Relaxed crystal structures

AgTiF5 (Immm), relaxed in r2SCAN:
{"group": "Immm", "cell": {"a": 3.897, "b": 6.775, "c": 8.359}, "sites": [["Ag", "2a", 0, 0, 0], ["Ti", "2c", 0.5, 0.5, 0], ["F", "2d", 0.5, 0, 0.5], ["F", "4h", 0, 0.274, 0.5], ["F", "4i", 0, 0, 0.281]]}

KTiF5 (P4/m), relaxed in r2SCAN:
{"group": "P4/m", "cell": {"a": 5.45, "c": 3.876}, "sites": [["Ti", "1a", 0, 0, 0], ["K", "1d", 0.5, 0.5, 0.5], ["F", "1b", 0, 0, 0.5], ["F", "4j", 0.2616, 0.2132, 0]]}

RbTiF5 (P4/m), relaxed in r2SCAN:
{"group": "P4/m", "cell": {"a": 5.612, "c": 3.907}, "sites": [["Ti", "1a", 0, 0, 0], ["Rb", "1d", 0.5, 0.5, 0.5], ["F", "1b", 0, 0, 0.5], ["F", "4j", 0.2558, 0.2046, 0]]}

CsTiF5 (P4/m), relaxed in r2SCAN:
{"group": "P4/m", "cell": {"a": 5.856, "c": 3.939}, "sites": [["Ti", "1a", 0, 0, 0], ["Cs", "1d", 0.5, 0.5, 0.5], ["F", "1b", 0, 0, 0.5], ["F", "4j", 0.2506, 0.1888, 0]]}

CsTiF5 (P4/mmm), relaxed in PBEsol:
{"group": "P4/mmm", "cell": {"a": 5.885, "c": 3.928}, "sites": [["Cs", "1a", 0, 0, 0], ["Ti", "1d", 0.5, 0.5, 0.5], ["F", "1c", 0.5, 0.5, 0], ["F", "4k", 0.2792, 0.2792, 0.5]]}

KTiF5 (C2/m), relaxed in r2SCAN:
{"group": "C2/m", "cell": {"a": 9.402, "b": 3.937, "c": 6.377, "beta": 117.98}, "sites": [["Ti", "2a", 0, 0, 0], ["K", "2d", 0, 0.5, 0.5], ["F", "2b", 0, 0.5, 0], ["F", "4i", 0.1803, 0, 0.2902], ["F", "4i", 0.1181, 0, 0.8376]]}

RbTiF5 (C2/m), relaxed in r2SCAN:
{"group": "C2/m", "cell": {"a": 9.334, "b": 3.946, "c": 6.5, "beta": 114.82}, "sites": [["Ti", "2a", 0, 0, 0], ["Rb", "2d", 0, 0.5, 0.5], ["F", "2b", 0, 0.5, 0], ["F", "4i", 0.1629, 0, 0.2858], ["F", "4i", 0.1337, 0, 0.8591]]}

RbTiF5 (Pmmn), relaxed in r2SCAN:
{"group": "Pmmn", "origin": 2, "cell": {"a": 8.409, "b": 3.95, "c": 6.41}, "sites": [["Ti", "2a", 0.25, 0.25, 0.1278], ["Rb", "2b", 0.25, 0.75, 0.6311], ["F", "2b", 0.25, 0.75, 0.1323], ["F", "4f", 0.4013, 0.25, 0.3382], ["F", "4f", 0.3978, 0.25, 0.9199]]}

NaTiF5 (Immm), relaxed in PBEsol:
{"group": "Immm", "cell": {"a": 3.877, "b": 6.634, "c": 8.145}, "sites": [["Na", "2a", 0, 0, 0], ["Ti", "2c", 0.5, 0.5, 0], ["F", "2d", 0.5, 0, 0.5], ["F", "4h", 0, 0.279, 0.5], ["F", "4i", 0, 0, 0.2758]]}

KTiF5 (C2/c), relaxed in r2SCAN:
{"group": "C2/c", "cell": {"a": 9.404, "b": 7.23, "c": 7.797, "beta": 110.45}, "sites": [["Ti", "4a", 0, 0, 0], ["K", "4e", 0, 0.5283, 0.25], ["F", "4e", 0, 0.9632, 0.25], ["F", "8f", -0.0069, 0.2539, 0.0238], ["F", "8f", 0.207, 1.0092, 0.0885]]}

NaTiF5 (C2/c), relaxed in r2SCAN:
{"group": "C2/c", "cell": {"a": 8.975, "b": 6.504, "c": 7.692, "beta": 115.62}, "sites": [["Ti", "4a", 0, 0, 0], ["Na", "4e", 0, 0.5233, 0.25], ["F", "4e", 0, 0.9523, 0.25], ["F", "8f", -0.0133, 0.2814, 0.0222], ["F", "8f", 0.2252, 1.0187, 0.1157]]}

RbTiF5 (Pmma), relaxed in r2SCAN:
{"group": "Pmma", "cell": {"a": 16.882, "b": 3.948, "c": 6.455}, "sites": [["Ti", "2a", 0, 0, 0], ["Ti", "2f", 0.25, 0.5, 0.7207], ["Rb", "2d", 0, 0.5, 0.5], ["Rb", "2e", 0.25, 0, 0.2179], ["F", "2b", 0, 0.5, 0], ["F", "2e", 0.25, 0, 0.7164], ["F", "4i", 0.0815, 0, 0.1899], ["F", "4i", 0.067, 0, 0.7766], ["F", "4j", 0.1745, 0.5, 0.5122], ["F", "4j", 0.1761, 0.5, 0.9263]]}
